Relaxed structures: ZnO/Mg0.1875Cd0.1875Zn0.625O on ZnO(10−10)

Each layer is strained to the substrate's lattice, and an alloy is one quasirandom cell.

Bulk Mg0.1875Cd0.1875Zn0.625O, strained in its (10-10) plane (3 Cd, 3 Mg, 16 O and 10 Zn atoms), relaxed in r2SCAN+rVV10:
32
Lattice="10.428 0 0 0 6.456 0 0 -3.228 5.8573" pbc="T T T"
O 6.097 1.598 0.943
O 0.701 4.852 0.909
Zn 9.135 4.874 0.929
Cd 3.921 1.565 1.01
Zn 9.026 1.607 0.959
Mg 3.854 4.839 0.991
O 5.818 4.867 0.961
O 0.591 1.621 1.123
O 8.437 3.274 1.797
Zn 6.486 3.265 1.929
Zn 1.193 -0.02 2.024
Zn 6.555 -0.034 1.952
O 8.526 -0.019 1.987
Zn 1.276 3.264 1.963
O 3.251 3.324 2.043
O 3.169 -0.142 2.078
O 5.932 0.021 3.844
O 0.801 3.116 3.829
Cd 9.056 3.205 3.844
Zn 3.949 0.035 3.865
Mg 9.027 0.022 3.898
O 0.548 0.133 3.856
Zn 3.93 3.169 3.872
O 5.94 3.214 3.852
O 3.474 -1.622 4.769
Cd 1.295 -1.575 4.939
Zn 6.482 -1.603 4.863
Mg 1.329 1.594 4.878
O 3.313 1.592 4.933
Zn 6.447 1.613 4.936
O 8.461 -1.505 4.952
O 8.399 1.506 4.988

A superlattice of the two layers (6 Cd, 6 Mg, 64 O and 52 Zn atoms), relaxed in r2SCAN:
128
Lattice="10.428 0 0 0 6.456 0 0 0 22.8985" pbc="T T T"
O 0.69 4.837 0.843
O 5.921 1.612 0.903
Zn 3.876 4.824 0.866
O 5.848 4.837 0.864
Zn 9.123 4.82 0.92
Zn 3.952 1.598 0.958
Zn 9.042 1.633 0.953
O 0.582 1.614 1.088
O 3.258 3.22 1.834
Zn 6.505 3.249 1.838
O 3.257 6.435 1.83
Zn 6.507 6.429 1.829
Zn 1.276 3.258 1.892
O 8.47 3.252 1.909
Zn 1.274 6.423 1.88
O 8.479 6.431 1.858
Zn 3.896 0.008 3.7
O 5.874 0.011 3.702
Zn 9.106 0.011 3.726
Zn 3.894 3.231 3.706
O 5.869 3.241 3.71
O 0.656 6.455 3.748
O 0.66 3.249 3.756
Zn 9.111 3.243 3.756
O 3.268 1.618 4.649
O 3.266 4.85 4.63
Zn 1.287 1.621 4.671
Zn 6.498 1.626 4.657
O 8.475 1.62 4.673
Zn 1.291 4.856 4.691
Zn 6.501 4.856 4.657
O 8.473 4.86 4.677
O 0.659 1.633 6.543
Zn 3.892 1.634 6.525
O 5.871 1.636 6.534
Zn 9.106 1.638 6.539
O 0.651 4.859 6.546
Zn 3.903 4.859 6.485
O 5.877 4.861 6.531
Zn 9.104 4.861 6.537
O 3.266 0 7.432
O 3.264 3.263 7.439
Zn 1.29 0.017 7.475
Zn 6.495 0.02 7.483
O 8.469 0.02 7.464
O 8.473 3.248 7.482
Zn 1.286 3.25 7.482
Zn 6.497 3.25 7.486
O 0.645 3.271 9.344
Zn 3.895 3.282 9.301
O 0.653 6.44 9.336
Zn 3.892 6.427 9.293
Zn 9.11 6.45 9.316
O 5.87 0.012 9.36
O 5.876 3.25 9.369
Zn 9.098 3.259 9.35
O 3.192 1.627 10.072
Zn 1.23 1.626 10.245
Zn 6.545 1.628 10.278
O 8.519 1.611 10.259
Zn 1.3 4.858 10.307
O 3.288 4.857 10.348
Zn 6.484 4.864 10.346
O 8.461 4.872 10.288
O 0.681 1.609 12.138
Cd 3.875 1.572 12.116
Zn 9.107 1.585 12.138
Zn 9.125 4.89 12.138
O 6.055 1.595 12.182
Mg 3.868 4.848 12.237
O 0.674 4.85 12.184
O 5.835 4.863 12.215
O 8.445 3.245 12.935
Zn 1.298 3.219 13.112
Zn 6.488 3.248 13.15
Zn 1.226 0.016 13.185
O 8.533 0.002 13.19
O 3.268 3.31 13.24
Zn 6.555 6.433 13.175
O 3.194 6.342 13.279
O 0.56 0.145 15.016
O 0.792 3.084 14.976
Cd 9.048 3.195 15.002
Zn 3.955 0.022 15.072
O 5.936 0.001 15.06
Mg 9.047 0.021 15.093
Zn 3.944 3.153 15.067
O 5.955 3.2 15.064
O 3.474 4.816 15.971
Mg 1.338 1.591 16.05
O 3.313 1.583 16.125
Zn 6.456 1.59 16.128
Zn 6.499 4.838 16.064
Cd 1.291 4.864 16.066
O 8.485 4.941 16.13
O 8.411 1.502 16.17
O 0.71 1.613 17.93
Mg 3.854 1.599 18.027
O 5.815 1.619 17.995
Zn 9.148 1.628 17.969
O 6.093 4.811 17.986
Zn 9.052 4.82 17.998
O 0.62 4.836 18.129
Cd 3.913 4.785 18.076
O 8.459 0.026 18.844
Zn 6.504 0.025 18.948
Zn 1.275 0.025 18.989
Zn 1.201 3.195 19.042
Zn 6.564 3.172 18.967
O 8.536 3.194 19.017
O 3.25 0.104 19.094
O 3.174 3.056 19.123
O 5.924 3.221 20.84
Zn 3.95 3.203 20.912
Mg 9.038 3.228 20.924
O 0.555 3.334 20.876
O 0.791 6.354 20.855
Zn 3.943 6.423 20.919
O 5.948 6.439 20.861
Cd 9.046 6.445 20.914
O 3.535 1.588 21.945
Zn 6.443 1.617 21.899
Mg 1.327 4.815 21.869
O 3.298 4.805 21.871
Zn 6.458 4.816 21.889
Cd 1.353 1.648 21.965
O 8.42 1.74 22.003
O 8.409 4.704 22.006
